Relaxed surfaces of NbMo3B4 (Amm2)

Miller indices refer to the conventional cell with roughly a = 6.2 Å, b = 3.2 Å, c = 8.6 Å. A slab's termination, or an adsorbate's site, needn't be the most stable one. Unless it was free, the lattice is the bulk crystal's, which may come from another functional.

A (001) slab (8 B, 6 Mo and 2 Nb atoms), relaxed in RPBE with the first 8 atoms held:
16
Lattice="3.2114 0 0 0 6.2318 0 0 0 21.5958" pbc="T T F"
Nb 0 0 6.165
Mo 0 3.116 6.286
B 1.606 1.563 6.896
B 1.606 4.669 6.896
B 1.606 0 7.916
B 1.606 3.116 7.922
Mo 0 1.579 8.646
Mo 0 4.653 8.646
Nb 1.606 0 10.438
Mo 1.606 3.116 10.437
B 0 1.564 11.238
B 0 4.667 11.238
B 0 3.116 12.248
B 0 0 12.265
Mo 1.606 1.569 12.836
Mo 1.606 4.663 12.836

A (001) slab with H added as an adsorbate (16 B, 1 H, 12 Mo and 4 Nb atoms), relaxed in RPBE with the first 16 atoms held:
33
Lattice="-6.4229 0 0 -3.2114 -6.2318 0 0 0 21.5958" pbc="T T F"
Mo -8.029 -4.667 6.263
Mo -4.817 -4.667 6.263
Mo -4.817 -1.565 6.263
Mo -1.606 -1.565 6.263
B -6.423 -3.116 6.837
B -3.211 -3.116 6.837
B -3.211 0 6.835
B 0 0 6.835
B -6.423 -4.66 7.888
B -3.211 -4.66 7.888
B -6.423 -1.572 7.888
B -3.211 -1.572 7.888
Mo -4.817 -3.116 8.626
Mo -1.606 -3.116 8.626
Nb -4.817 0 8.646
Nb -1.606 0 8.646
Mo -6.43 -4.677 10.423
Mo -3.204 -4.677 10.423
Mo -6.416 -1.555 10.423
Mo -3.219 -1.555 10.423
B -4.817 -3.099 11.15
B -8.029 -3.133 11.15
B -4.817 0 11.217
B -1.606 0 11.199
B -4.817 -4.656 12.138
B -1.606 -1.576 12.139
B -8.028 -4.692 12.218
B -4.817 -1.539 12.219
Mo -6.423 -3.116 12.755
Mo -3.212 -3.116 12.755
Nb -3.14 0 12.985
Nb -0.071 0 12.985
H -1.606 0 14.254

A (001) slab with H added as an adsorbate (16 B, 1 H, 12 Mo and 4 Nb atoms), relaxed in RPBE with the first 16 atoms held:
33
Lattice="-6.4229 0 0 -3.2114 -6.2318 0 0 0 21.5958" pbc="T T F"
Mo -8.029 -4.667 6.263
Mo -4.817 -4.667 6.263
Mo -4.817 -1.565 6.263
Mo -1.606 -1.565 6.263
B -6.423 -3.116 6.837
B -3.211 -3.116 6.837
B -3.211 0 6.835
B 0 0 6.835
B -6.423 -4.66 7.888
B -3.211 -4.66 7.888
B -6.423 -1.572 7.888
B -3.211 -1.572 7.888
Mo -4.817 -3.116 8.626
Mo -1.606 -3.116 8.626
Nb -4.817 0 8.646
Nb -1.606 0 8.646
Mo -6.423 -4.664 10.407
Mo -3.211 -4.662 10.412
Mo -6.423 -1.567 10.436
Mo -3.211 -1.563 10.423
B -4.805 -3.102 11.181
B -1.618 -3.102 11.181
B -4.821 -0.011 11.21
B -1.602 -0.011 11.21
B -8 -4.663 12.129
B -4.846 -4.663 12.129
B -4.813 -1.568 12.221
B -1.61 -1.568 12.221
Mo -6.423 -3.131 12.799
Nb -6.423 -6.22 12.908
Mo -3.211 -3.208 12.874
Nb -3.211 -6.128 12.972
H -3.211 -4.532 14.228

A (001) slab with H added as an adsorbate (16 B, 1 H, 12 Mo and 4 Nb atoms), relaxed in RPBE with the first 16 atoms held:
33
Lattice="-6.4229 0 0 -3.2114 -6.2318 0 0 0 21.5958" pbc="T T F"
Nb -3.211 0 6.165
Nb 0 0 6.165
Mo -6.423 -3.116 6.286
Mo -3.211 -3.116 6.286
B -8.029 -4.669 6.896
B -4.817 -4.669 6.896
B -4.817 -1.563 6.896
B -1.606 -1.563 6.896
B -4.817 -3.116 7.922
B -1.606 -3.116 7.922
B -4.817 0 7.916
B -1.606 0 7.916
Mo -6.423 -4.653 8.646
Mo -3.211 -4.653 8.646
Mo -6.423 -1.579 8.646
Mo -3.211 -1.579 8.646
Nb -4.817 -6.224 10.431
Mo -4.817 -3.116 10.423
Mo -1.606 -3.116 10.432
Nb -4.817 -0.008 10.431
B -6.435 -4.678 11.238
B -3.2 -4.678 11.237
B -6.435 -1.554 11.237
B -3.2 -1.554 11.237
B -6.399 -3.116 12.189
B -3.236 -3.116 12.188
B -3.212 0 12.289
B 0 0 12.288
Mo -4.817 -4.649 12.81
Mo -4.818 -1.582 12.81
Mo -8.029 -4.616 12.88
Mo -1.606 -1.616 12.88
H -8.028 -3.116 14.096

A (001) slab with H added as an adsorbate (16 B, 1 H, 12 Mo and 4 Nb atoms), relaxed in RPBE with the first 16 atoms held:
33
Lattice="-6.4229 0 0 -3.2114 -6.2318 0 0 0 21.5958" pbc="T T F"
Mo -8.029 -4.667 6.263
Mo -4.817 -4.667 6.263
Mo -4.817 -1.565 6.263
Mo -1.606 -1.565 6.263
B -6.423 -3.116 6.837
B -3.211 -3.116 6.837
B -3.211 0 6.835
B 0 0 6.835
B -6.423 -4.66 7.888
B -3.211 -4.66 7.888
B -6.423 -1.572 7.888
B -3.211 -1.572 7.888
Mo -4.817 -3.116 8.626
Mo -1.606 -3.116 8.626
Nb -4.817 0 8.646
Nb -1.606 0 8.646
Mo -6.423 -4.663 10.421
Mo -3.211 -4.663 10.422
Mo -6.423 -1.569 10.421
Mo -3.211 -1.569 10.422
B -4.812 -3.116 11.179
B -1.611 -3.116 11.179
B -4.817 0 11.21
B -1.606 0 11.21
B -8.033 -4.661 12.182
B -4.813 -4.661 12.182
B -4.813 -1.571 12.182
B -1.61 -1.571 12.182
Mo -6.423 -3.116 12.807
Mo -3.211 -3.116 12.878
Nb -3.211 0 12.924
Nb 0 0 12.924
H -3.211 -3.116 14.664
